Relaxed point defects in Si2GaLiN4 (I-4)

Each is one defect in a periodic cell, named by the atoms that it adds and removes. Nearby atoms may have rearranged, and its site needn't be the most stable one. Unless it was free, the lattice is the bulk crystal's, which may come from another functional.

B in place of one Si atom (BGa12Li12N48Si23, charge -1), loosely relaxed in r2SCAN:
96
Lattice="-6.5505 -6.5505 -4.1215 6.5505 -6.5505 -4.1215 4.367 -4.367 8.2429" pbc="T T T"
Si 0.005 -13.053 -8.178
N -0.816 -11.919 -7.144
B 0 -10.917 -6.184
N 1.008 -11.734 -5.224
N -1.003 -10.102 -5.223
N 3.311 -10.024 -5.142
Ga 0.016 -13.048 -4.202
Si -2.133 -10.924 -4.187
Si 2.138 -10.916 -4.183
Ga -0.006 -8.788 -4.205
Ga -4.359 -8.734 -4.122
Ga 4.367 -8.73 -4.117
N -3.035 -9.81 -3.152
N 1.293 -14.157 -3.14
N 3.039 -12.037 -3.148
N 1.296 -9.796 -3.129
N 5.662 -9.812 -3.105
N -1.282 -7.682 -3.138
N 3.068 -7.664 -3.107
N -3.055 -5.435 -3.103
N 1.292 -5.431 -3.11
Si 2.174 -13.103 -2.071
Li 0.002 -10.919 -2.085
Li 4.349 -10.941 -2.061
Si -2.168 -8.744 -2.088
Si 2.175 -8.739 -2.074
Si 6.553 -8.742 -2.062
Li 0 -6.565 -2.078
Li -4.384 -6.526 -2.058
Li 4.396 -6.529 -2.071
Si -2.177 -4.366 -2.059
Si 2.181 -4.369 -2.061
N 3.236 -13.98 -1.005
N 1.111 -12.213 -1.015
N 5.476 -12.244 -0.977
N -1.114 -9.624 -1.018
N 3.244 -9.621 -1.016
N -3.244 -7.864 -1.035
N 1.114 -7.852 -1.013
N 5.484 -7.856 -1.021
N -1.113 -5.261 -1.012
N 3.244 -5.264 -1.023
N 1.115 -3.489 -1.003
Si 0.002 -13.099 0.005
Ga -2.184 -10.916 0
Ga 2.183 -10.921 0.003
Ga 6.551 -10.929 0.007
Si -0.003 -8.736 -0.001
Si 4.368 -8.733 -0.008
Ga -2.195 -6.557 -0.009
Ga 2.185 -6.552 -0.004
Si -0.002 -4.378 0.007
Ga 2.238 -15.291 0.075
Si 4.357 -13.147 0.057
N -0.887 -11.978 1.018
N 3.472 -11.977 1.024
N 7.862 -11.978 1.03
N 0.881 -9.85 1.014
N 5.254 -9.849 1.008
N -0.893 -7.621 1.014
N 3.479 -7.621 1.011
N 0.878 -5.497 1.024
N 5.257 -5.492 0.991
N 0.896 -1.127 1.022
N 5.179 -14.277 1.096
Si 4.376 -6.547 2.046
Li 2.202 -4.369 2.038
Li 2.206 -13.128 2.069
Li 6.528 -13.118 2.053
Si -0.004 -10.908 2.075
Si 4.367 -10.913 2.061
Si 8.742 -10.901 2.084
Li -2.187 -8.732 2.084
Li 2.171 -8.729 2.075
Li 6.563 -8.72 2.056
Si -0.009 -6.565 2.081
N 1.07 -11.8 3.108
N 5.44 -11.792 3.101
N -1.06 -10.027 3.131
N 3.302 -10.022 3.108
N 7.679 -10.014 3.131
N 1.054 -7.442 3.141
N 5.434 -7.43 3.109
N 3.303 -5.667 3.105
N 1.07 -3.085 3.104
Si 2.189 -10.916 4.12
Si 6.552 -10.912 4.121
Ga 4.37 -8.727 4.121
Si 2.185 -6.549 4.13
Si 2.183 -2.184 4.111
Ga -0.053 -8.722 4.205
N 3.081 -7.66 5.142
N 7.429 -7.662 5.143
N 3.072 -3.295 5.135
Li 4.367 -6.531 6.211
N 3.255 -5.219 7.273

B in place of one Si atom (BGa12Li12N48Si23, charge +1), loosely relaxed in r2SCAN:
96
Lattice="-6.5505 -6.5505 -4.1215 6.5505 -6.5505 -4.1215 4.367 -4.367 8.2429" pbc="T T T"
N -0.831 -11.904 -7.236
B -0.009 -10.906 -6.461
N 3.248 -10.012 -5.153
N 0.595 -11.413 -5.037
N -0.601 -10.41 -5.038
Si 2.122 -10.796 -4.101
Ga -4.364 -8.735 -4.136
Ga 0.077 -8.695 -4.106
Ga 4.358 -8.715 -4.131
N 1.272 -14.151 -3.176
N 2.97 -12.026 -3.215
N -2.977 -9.809 -3.199
N 5.65 -9.795 -3.131
N -1.278 -7.678 -3.146
N 3.078 -7.651 -3.104
N -3.096 -5.437 -3.099
N 1.309 -5.431 -3.09
N 1.29 -9.742 -3.042
Si 2.143 -13.09 -2.098
Li 4.337 -10.924 -2.094
Si -2.151 -8.746 -2.085
Si 6.536 -8.735 -2.08
Li -4.342 -6.602 -2.107
Li 0.004 -6.539 -2.051
Li 4.408 -6.522 -2.105
Si -2.212 -4.358 -2.059
Si 2.206 -4.371 -2.051
Li -0.001 -10.915 -2.024
Si 2.201 -8.69 -2.023
N 3.225 -13.961 -1.061
N -3.252 -7.865 -1.058
N 1.105 -12.217 -1.015
N 5.461 -12.217 -1.012
N -1.112 -9.617 -1.012
N 3.249 -9.623 -1.006
N 5.46 -7.854 -1.032
N 1.122 -7.821 -0.989
N 3.293 -5.264 -1.017
N -1.14 -5.243 -1.016
N 1.131 -3.49 -1.007
Si 4.367 -17.431 -0.003
Ga 2.206 -15.273 -0.011
Si 4.344 -13.119 -0.009
Ga 2.177 -10.917 0
Ga 6.542 -10.92 -0.012
Si -0.002 -8.722 0.005
Si 4.36 -8.74 0.006
Ga -2.2 -6.553 -0.028
Ga 6.468 -6.576 0.005
Ga 2.187 -6.543 0.026
Si 4.424 -4.483 0.03
Si -0.008 -4.367 -0.007
N 5.178 -14.274 1.002
N -0.886 -11.987 1.014
N 3.475 -11.996 1.031
N 7.834 -11.974 1.016
N 5.253 -9.851 1.008
N 0.884 -9.846 1.009
N -0.905 -7.605 1.003
N 3.478 -7.627 1.027
N 0.878 -5.476 1.014
N 0.882 -1.1 1.015
N 5.259 -5.537 1.086
Li 6.5 -13.108 2.012
Li 2.146 -13.037 2.018
Li -2.195 -8.726 2.048
Li 2.202 -4.368 2.036
Si -0.004 -10.912 2.053
Si 4.368 -10.909 2.062
Si 8.725 -10.902 2.056
Li 2.171 -8.732 2.072
Li 6.543 -8.735 2.057
Si 4.354 -6.592 2.111
Si -0.016 -6.546 2.059
N 1.067 -11.798 3.107
N 5.452 -11.785 3.102
N -1.065 -10.027 3.09
N 3.301 -10.023 3.116
N 7.67 -10.008 3.11
N 5.433 -7.464 3.147
N 1.046 -7.431 3.115
N 3.292 -5.67 3.122
N 1.059 -3.077 3.076
Si 2.18 -10.907 4.115
Si 6.565 -10.898 4.126
Ga -0.034 -8.725 4.117
Si 6.552 -6.558 4.134
Si 2.164 -6.546 4.131
Ga 4.365 -4.367 4.127
Si 2.175 -2.193 4.086
Ga 4.359 -8.742 4.159
N 3.049 -7.663 5.147
N 3.057 -3.29 5.118
N 7.467 -7.662 5.158
Li 4.361 -6.544 6.193
N 3.242 -5.227 7.239

B in place of one Si atom (BGa12Li12N48Si23, charge +3), loosely relaxed in r2SCAN:
96
Lattice="-6.5505 -6.5505 -4.1215 6.5505 -6.5505 -4.1215 4.367 -4.367 8.2429" pbc="T T T"
B -0.011 -10.904 -6.192
N 3.238 -10.012 -5.167
N 0.6 -11.428 -4.935
N -0.619 -10.379 -4.927
Si 2.157 -10.783 -4.061
Ga -4.35 -8.745 -4.131
Ga 4.371 -8.716 -4.118
Si -2.166 -6.564 -4.124
Si 2.199 -6.531 -4.104
Ga 0.096 -8.657 -4.024
N 1.255 -14.157 -3.18
N 2.988 -12.023 -3.212
N -2.999 -9.803 -3.16
N 5.659 -9.785 -3.127
N -1.274 -7.678 -3.116
N 3.086 -7.655 -3.104
N -3.081 -5.46 -3.092
N 1.314 -5.436 -3.083
N 1.306 -9.742 -3.016
Si 2.11 -13.07 -2.141
Li 4.364 -10.924 -2.086
Si -2.151 -8.747 -2.058
Si 6.538 -8.725 -2.074
Li -4.298 -6.63 -2.099
Li -0.007 -10.91 -2.013
Si 2.217 -8.691 -2.005
Li 4.31 -6.598 -2.029
Li 0.009 -6.53 -2.025
Si -2.199 -4.371 -2.049
Si 2.206 -4.367 -2.047
N 3.194 -13.962 -1.143
N 5.475 -12.273 -0.966
N 1.1 -12.221 -1.026
N -1.105 -9.62 -1.001
N 3.269 -9.636 -1.008
N -3.245 -7.864 -1.036
N 1.136 -7.819 -0.983
N 5.454 -7.838 -1.036
N 3.315 -5.253 -1.019
N -1.137 -5.241 -0.996
N 1.139 -3.49 -0.994
Ga 2.122 -15.178 -0.101
Si 4.248 -13.115 -0.099
Ga 2.185 -10.925 -0.025
Ga 6.552 -10.92 -0.005
Si 4.359 -8.75 0.014
Si 0.015 -8.73 0.004
Ga -2.184 -6.561 -0.019
Ga 2.186 -6.545 0.041
Si 0.001 -4.37 0.006
Ga 6.433 -6.609 0.066
Si 4.388 -4.481 0.093
N 3.838 -15.889 0.791
N 4.888 -14.666 0.789
N -0.885 -12.001 1.004
N 3.489 -12.046 1.031
N 7.848 -11.972 1.033
N 0.921 -9.86 0.991
N 5.254 -9.87 1.005
N -0.886 -7.616 1.011
N 3.479 -7.634 1.029
N 0.882 -5.479 1.036
N 0.887 -1.063 1.028
N 5.244 -5.539 1.117
Li 2.137 -13.045 2.03
Si 0.047 -10.95 2.002
Li -2.183 -8.734 1.997
Li 6.596 -13.035 2.073
Si 4.374 -10.928 2.06
Si 8.737 -10.885 2.059
Li 2.198 -8.748 2.064
Li 6.527 -8.749 2.053
Si -0.001 -6.568 2.065
Si 4.34 -6.606 2.129
Li 2.193 -4.373 2.063
N -1.009 -10.041 3.008
N 1.082 -11.816 3.109
N 5.462 -11.806 3.104
N 3.312 -10.047 3.116
N 7.682 -10.005 3.129
N 5.43 -7.484 3.144
N 1.052 -7.446 3.145
N 3.287 -5.677 3.137
N 1.053 -3.072 3.079
Si -2.065 -10.899 4.033
Ga 0.068 -8.829 4.03
Si 6.538 -6.559 4.117
Ga 4.369 -4.37 4.123
Si 2.173 -2.193 4.087
Ga 4.36 -8.754 4.163
Si 2.18 -6.551 4.152
N 3.057 -3.289 5.117
N 3.056 -7.672 5.163
N 7.463 -7.652 5.155
Li 4.372 -6.555 6.197
N 3.252 -5.178 7.284

B in place of one Si atom (BGa12Li12N48Si23, charge +2, atomic moments summing to 0.7 μB), loosely relaxed in r2SCAN:
96
Lattice="-6.5505 -6.5505 -4.1215 6.5505 -6.5505 -4.1215 4.367 -4.367 8.2429" pbc="T T T"
N -0.766 -11.834 -7.284
B -0.004 -10.913 -6.369
N 3.242 -10.019 -5.161
N 0.6 -11.419 -5.008
N -0.602 -10.407 -5.003
Si 2.137 -10.798 -4.083
Ga 0.084 -8.686 -4.077
Ga 4.363 -8.728 -4.124
Si 2.199 -6.537 -4.114
N 1.276 -14.158 -3.168
N 2.98 -12.03 -3.207
N -2.979 -9.81 -3.186
N 5.656 -9.798 -3.125
N -1.273 -7.68 -3.137
N 3.084 -7.657 -3.105
N -3.086 -5.448 -3.093
N 1.316 -5.438 -3.088
N 1.297 -9.746 -3.034
Si 2.139 -13.087 -2.103
Li 4.349 -10.922 -2.087
Si -2.146 -8.75 -2.076
Si 6.541 -8.74 -2.072
Li -4.316 -6.624 -2.111
Li 4.373 -6.552 -2.086
Si -2.201 -4.367 -2.053
Li 0.002 -10.916 -2.016
Si 2.208 -8.694 -2.016
Li 0.01 -6.539 -2.042
Si 2.207 -4.374 -2.047
N 3.226 -13.973 -1.071
N 1.11 -12.221 -1.011
N 5.472 -12.231 -0.996
N -1.106 -9.62 -1.006
N 3.258 -9.628 -1.003
N -3.244 -7.87 -1.048
N 1.131 -7.822 -0.985
N 5.465 -7.845 -1.035
N 3.308 -5.265 -1.022
N -1.136 -5.247 -1.007
N 1.135 -3.495 -1.001
Ga 2.165 -15.241 -0.04
Si 4.31 -13.096 -0.038
Ga 2.179 -10.914 -0.002
Ga 6.55 -10.916 -0.006
Si 0.006 -8.725 0.006
Si 4.363 -8.743 0.009
Ga -2.192 -6.559 -0.024
Ga 6.467 -6.591 0.032
Ga 2.192 -6.547 0.033
Si -0.001 -4.373 -0.001
Ga 2.198 -2.197 -0.014
Si 4.416 -4.485 0.052
N 5.121 -14.361 0.954
N -0.885 -11.992 1.018
N 3.479 -12.006 1.037
N 7.839 -11.979 1.021
N 5.256 -9.856 1.009
N 0.894 -9.848 1.012
N -0.897 -7.609 1.009
N 3.485 -7.629 1.029
N 0.884 -5.48 1.023
N 0.892 -1.102 1.024
N 5.262 -5.538 1.095
Li 6.545 -13.084 2.03
Li 2.145 -13.039 2.032
Si 0.012 -10.923 2.042
Li -2.187 -8.733 2.031
Li 2.203 -4.374 2.046
Si 4.372 -10.91 2.065
Si 8.732 -10.905 2.056
Li 2.185 -8.735 2.072
Li 6.544 -8.741 2.061
Si -0.008 -6.554 2.062
Si 4.356 -6.595 2.118
N 1.07 -11.803 3.111
N 5.458 -11.8 3.096
N -1.052 -10.026 3.079
N 3.308 -10.03 3.121
N 7.679 -10.015 3.117
N 5.437 -7.47 3.149
N 1.052 -7.435 3.127
N 3.295 -5.673 3.127
N 1.063 -3.079 3.083
Si -2.137 -10.916 4.091
Si 2.191 -10.918 4.117
Ga 0.021 -8.766 4.087
Si 6.55 -6.558 4.134
Si 2.177 -6.549 4.138
Ga 4.371 -4.37 4.125
Si 2.181 -2.197 4.09
Ga 4.365 -8.746 4.163
N 3.062 -3.296 5.121
N 3.053 -7.67 5.154
N 7.468 -7.661 5.162
Li 4.367 -6.556 6.194
N 3.246 -5.224 7.254

B in place of one Si atom (BGa12Li12N48Si23, atomic moments summing to 0.7 μB), loosely relaxed in r2SCAN:
96
Lattice="-6.5505 -6.5505 -4.1215 6.5505 -6.5505 -4.1215 4.367 -4.367 8.2429" pbc="T T T"
N -0.748 -11.83 -7.194
B -0.004 -10.921 -6.083
N 0.999 -11.739 -5.198
N -1.002 -10.102 -5.196
N 3.296 -10.029 -5.152
Ga 0.005 -13.062 -4.174
Si -2.142 -10.928 -4.168
Si 2.141 -10.917 -4.167
Ga -0.009 -8.779 -4.173
Ga -4.355 -8.744 -4.125
Ga 4.362 -8.74 -4.116
Si -2.177 -6.559 -4.126
Si -6.503 -6.524 -4.095
N 1.285 -14.163 -3.14
N 3.042 -12.039 -3.147
N -3.042 -9.813 -3.146
N 1.295 -9.797 -3.123
N 5.661 -9.811 -3.107
N -1.285 -7.683 -3.133
N 3.067 -7.665 -3.112
N -3.057 -5.446 -3.101
N 1.29 -5.436 -3.112
Si 2.162 -13.099 -2.086
Li -0.004 -10.919 -2.079
Li 4.351 -10.939 -2.063
Si -2.174 -8.746 -2.083
Si 2.175 -8.739 -2.071
Si 6.551 -8.743 -2.063
Li -0.002 -6.564 -2.073
Li 4.366 -6.544 -2.07
Si -2.176 -4.373 -2.058
Si 2.177 -4.373 -2.06
Li -4.384 -6.528 -2.045
N 3.224 -13.992 -1.03
N 5.477 -12.262 -0.963
N 1.109 -12.216 -1.02
N -1.117 -9.626 -1.018
N 3.247 -9.624 -1.021
N -3.249 -7.864 -1.033
N 1.114 -7.852 -1.015
N 5.479 -7.843 -1.034
N -1.117 -5.263 -1.009
N 3.253 -5.266 -1.031
N 1.114 -3.494 -1.001
Ga 2.191 -15.256 0.038
Si 4.313 -13.133 0.017
Ga 2.179 -10.92 -0.008
Ga 6.551 -10.926 0.008
Si -0.003 -8.739 -0.005
Si 4.365 -8.733 -0.011
Ga -2.193 -6.562 -0.011
Ga 2.182 -6.555 -0.003
Si -0.002 -4.383 0.008
N 5.106 -14.376 1.044
N -0.893 -11.984 1.015
N 3.468 -11.99 1.021
N 7.857 -11.983 1.034
N 0.888 -9.853 1.007
N 5.251 -9.852 1.003
N -0.892 -7.626 1.014
N 3.477 -7.622 1.008
N 0.877 -5.5 1.029
N 5.252 -5.495 1.002
N 0.897 -1.123 1.021
Li 2.197 -4.374 2.043
Li 2.202 -13.134 2.079
Li 6.554 -13.108 2.065
Si 0.009 -10.922 2.053
Si 4.364 -10.915 2.055
Si 8.74 -10.9 2.081
Li -2.187 -8.738 2.059
Li 2.178 -8.735 2.067
Li 6.552 -8.723 2.054
Si -0.008 -6.575 2.079
Si 4.369 -6.553 2.051
N 1.069 -11.807 3.105
N 5.438 -11.809 3.088
N -1.049 -10.028 3.105
N 3.302 -10.03 3.106
N 7.678 -10.014 3.135
N 1.051 -7.45 3.149
N 5.431 -7.437 3.108
N 3.297 -5.672 3.108
N 1.064 -3.086 3.102
Si 6.544 -10.917 4.119
Ga 4.367 -8.732 4.119
Si 2.188 -6.552 4.134
Si 6.544 -6.549 4.12
Ga 4.364 -4.368 4.116
Si 2.18 -2.187 4.109
Ga -0.013 -8.764 4.165
N 3.078 -7.666 5.145
N 7.423 -7.66 5.144
N 3.067 -3.299 5.133
Li 4.367 -6.541 6.209
N 3.252 -5.21 7.286
